Relaxed crystal structures

ZnSbAsO6 (P42nm), relaxed in r2SCAN:
{"group": "P4_2nm", "cell": {"a": 4.57, "c": 8.958}, "sites": [["Zn", "2a", 0, 0, 0], ["As", "2a", 0, 0, 0.332], ["Sb", "2a", 0, 0, 0.6684], ["O", "4c", 0.3155, 0.3155, -0.0105], ["O", "4c", 0.2876, 0.2876, 0.3279], ["O", "4c", 0.3084, 0.3084, 0.6808]]}
